Relaxed surfaces of CaGe2Cu6 (R-3m)

Miller indices refer to the conventional cell with roughly a = 4.1 Å, c = 28.5 Å. A slab's termination, or an adsorbate's site, needn't be the most stable one. Unless it was free, the lattice is the bulk crystal's, which may come from another functional.

A (0001) slab (2 Ca, 12 Cu and 4 Ge atoms), relaxed in r2SCAN with the first 8 atoms held:
18
Lattice="4.0402 0 0 -2.0201 3.4989 0 0 0 32.7526" pbc="T T F"
Cu 0 0 12.409
Ge 2.02 1.166 13.222
Ca 0 0 15.325
Ge 0 2.333 17.428
Cu 0 0 18.241
Cu 2.02 1.166 18.999
Cu 0 2.333 19.87
Cu 0 0 20.698
Ge 0 0 7.572
Cu 2.02 1.166 8.273
Cu 0 2.333 9.147
Cu 0 0 10.003
Cu 2.02 1.166 10.747
Cu 0 2.333 11.708
Cu 2.02 1.166 21.556
Cu 0 2.333 22.312
Ge 0 0 23.176
Ca 0 2.333 25.163

A (0001) slab (4 Ca, 24 Cu and 8 Ge atoms), relaxed in r2SCAN with the first 22 atoms held:
36
Lattice="4.0402 0 0 0 6.9979 0 0 0 34.8551" pbc="T T F"
Cu 0 2.333 12.055
Cu 2.02 5.832 12.055
Cu 0 0 12.883
Cu 2.02 3.499 12.883
Cu 2.02 1.166 13.754
Cu 0 4.665 13.754
Cu 0 2.333 14.511
Cu 2.02 5.832 14.511
Ge 0 0 15.325
Ge 2.02 3.499 15.325
Ca 0 2.333 17.428
Ca 2.02 5.832 17.428
Ge 2.02 1.166 19.53
Ge 0 4.665 19.53
Cu 0 2.333 20.344
Cu 2.02 5.832 20.344
Cu 0 0 21.101
Cu 2.02 3.499 21.101
Cu 2.02 1.166 21.972
Cu 0 4.665 21.972
Cu 0 2.333 22.8
Cu 2.02 5.832 22.8
Ca 0 0.009 7.712
Ge 0 2.338 9.629
Ge 2.02 5.841 9.599
Cu 2.02 3.511 10.324
Cu 0 6.977 10.486
Cu 2.02 1.187 11.196
Cu 0 4.637 11.169
Cu 2.02 3.527 23.686
Cu 0 6.977 23.659
Cu 2.02 1.187 24.37
Cu 0 4.653 24.532
Ge 2.02 5.826 25.226
Ge 0 2.324 25.256
Ca 2.02 1.157 27.143

A (10-17) slab (4 Ca, 24 Cu and 8 Ge atoms), relaxed in r2SCAN:
36
Lattice="4.0402 0 0 -2.0201 12.8457 0 0 0 24.8198" pbc="T T F"
Cu 0 6.104 7.678
Cu 2.02 7.697 7.674
Ge -0.001 1.795 7.937
Ca 0 12.393 8.256
Cu 2.019 2.742 8.614
Ge 2.02 9.898 8.744
Cu -0.001 4.038 9.05
Cu 2.02 5.761 9.012
Cu 0 8.075 8.979
Cu 0 10.143 10.165
Cu 2.02 8.012 10.365
Cu 0 5.973 10.559
Ge 2.019 4.118 10.706
Ca -0.001 1.756 11.025
Ge 0 12.17 11.467
Cu 2.02 10.2 11.553
Cu 0 8.216 11.746
Cu 2.02 6.234 11.97
Cu 2.02 12.289 12.85
Cu 0 10.307 13.074
Cu 2.02 8.324 13.267
Ge 0 6.353 13.353
Ca 2.021 3.922 13.794
Ge 0.001 1.56 14.114
Cu 0 12.55 14.261
Cu 2.021 10.511 14.455
Cu 0 8.38 14.655
Cu 2.021 1.64 15.77
Cu 0 10.448 15.84
Cu 2.02 12.763 15.807
Ge 2.02 8.625 16.076
Cu 0.001 2.936 16.206
Ca 0 6.13 16.564
Ge 2.021 3.882 16.883
Cu 2.02 10.826 17.146
Cu 0 12.419 17.142

A (1 0 -1 10) slab (10 Ca, 60 Cu and 20 Ge atoms), relaxed in r2SCAN with the first 36 atoms held:
90
Lattice="4.0402 0 0 0 30.6194 0 0 0 26.4428" pbc="T T F"
Cu 0 5.138 11.109
Cu 0 20.448 11.109
Ge 0 14.211 11.242
Ge 0 29.521 11.242
Cu 2.02 3.149 11.648
Cu 2.02 18.459 11.648
Cu 0 7.406 12.043
Cu 0 22.716 12.043
Cu 0 1.206 12.133
Ca 2.02 11.961 12.088
Cu 0 16.515 12.133
Ca 2.02 27.27 12.088
Cu 2.02 5.462 12.528
Cu 2.02 20.772 12.528
Ge 0 9.71 12.934
Ge 0 25.02 12.934
Cu 0 3.473 13.067
Cu 0 18.783 13.067
Cu 2.02 7.804 13.376
Cu 2.02 23.113 13.376
Ge 2.02 1.567 13.508
Ge 2.02 16.877 13.508
Cu 0 5.815 13.915
Cu 0 21.124 13.915
Cu 2.02 10.071 14.31
Cu 2.02 25.381 14.31
Cu 2.02 3.871 14.4
Ca 0 14.626 14.355
Cu 2.02 19.181 14.4
Ca 0 29.936 14.355
Cu 0 8.128 14.795
Cu 0 23.438 14.795
Ge 2.02 12.376 15.201
Ge 2.02 27.685 15.201
Cu 2.02 6.139 15.334
Cu 2.02 21.449 15.334
Ca 2.02 21.723 7.604
Cu 0 1.963 7.704
Cu 0 17.256 7.697
Cu 2.02 0.4 7.982
Cu 2.02 15.71 7.984
Ge 0 19.623 8.379
Ge 0 4.275 8.466
Cu 2.02 2.554 8.949
Cu 2.02 17.904 8.884
Ge 2.02 11.452 9.013
Ge 2.02 26.855 8.994
Cu 0 15.565 9.327
Cu 0 27.934 9.327
Cu 0 0.31 9.355
Cu 0 12.49 9.491
Cu 2.02 4.831 9.726
Ca 0 9.295 9.711
Cu 2.02 13.864 9.681
Cu 2.02 29.231 9.704
Cu 2.02 20.072 9.829
Ca 0 24.73 9.785
Cu 0 2.73 10.344
Cu 0 18.053 10.288
Ge 2.02 22.385 10.63
Ge 2.02 7.048 10.669
Cu 2.02 0.765 10.834
Cu 2.02 16.092 10.763
Cu 0 10.512 15.609
Cu 0 25.805 15.679
Ge 0 4.229 15.774
Ge 0 19.511 15.813
Cu 2.02 8.547 16.099
Cu 2.02 23.843 16.154
Cu 0 21.825 16.614
Ca 2.02 1.982 16.732
Cu 0 6.446 16.717
Cu 0 12.665 16.738
Ca 2.02 17.166 16.657
Cu 0 28.033 16.762
Cu 2.02 29.406 16.952
Cu 2.02 10.967 17.088
Cu 2.02 13.962 17.116
Cu 2.02 26.331 17.115
Ge 0 15.042 17.449
Ge 0 30.444 17.43
Cu 0 8.723 17.494
Cu 0 23.993 17.559
Ge 2.02 7.002 17.976
Ge 2.02 22.273 18.064
Cu 0 10.877 18.461
Cu 0 26.186 18.459
Cu 2.02 9.314 18.739
Cu 2.02 24.64 18.746
Ca 0 20.173 18.839
